Relaxed structures: CsGaF4

In CsGaF4, every Cs atom was replaced by K, Rb or Tl. Each began in the structure of CsGaF4, and the atoms and the lattice relaxed within its symmetry.

CsGaF4 (I-4m2), relaxed in LDA (Quantum ESPRESSO):
{"group": "I-4m2", "cell": {"a": 7.569, "c": 3.719}, "sites": [["Cs", "2c", 0, 0.5, 0.25], ["F", "8i", 0, 0.1999, 0.7502], ["Ga", "2b", 0, 0, 0.5]]}

KGaF4 (I-4m2), relaxed in LDA (Quantum ESPRESSO):
{"group": "I-4m2", "cell": {"a": 7.195, "c": 3.321}, "sites": [["F", "8i", 0, 0.2156, 0.7634], ["Ga", "2b", 0, 0, 0.5], ["K", "2c", 0, 0.5, 0.25]]}

RbGaF4 (I-4m2), relaxed in LDA (Quantum ESPRESSO):
{"group": "I-4m2", "cell": {"a": 7.375, "c": 3.483}, "sites": [["F", "8i", 0, 0.2082, 0.7576], ["Ga", "2b", 0, 0, 0.5], ["Rb", "2c", 0, 0.5, 0.25]]}

TlGaF4 (I-4m2), unstable to distortion according to a learned potential, relaxed in LDA (Quantum ESPRESSO):
{"group": "I-4m2", "cell": {"a": 7.401, "c": 3.453}, "sites": [["F", "8i", 0, 0.2077, 0.7604], ["Ga", "2b", 0, 0, 0.5], ["Tl", "2c", 0, 0.5, 0.25]]}

RbGaF4 (I-4m2), held on the lattice of CsGaF4, relaxed in LDA (Quantum ESPRESSO):
{"group": "I-4m2", "cell": {"a": 7.568, "c": 3.722}, "sites": [["F", "8i", 0, 0.2039, 0.7398], ["Ga", "2b", 0, 0, 0.5], ["Rb", "2c", 0, 0.5, 0.25]]}
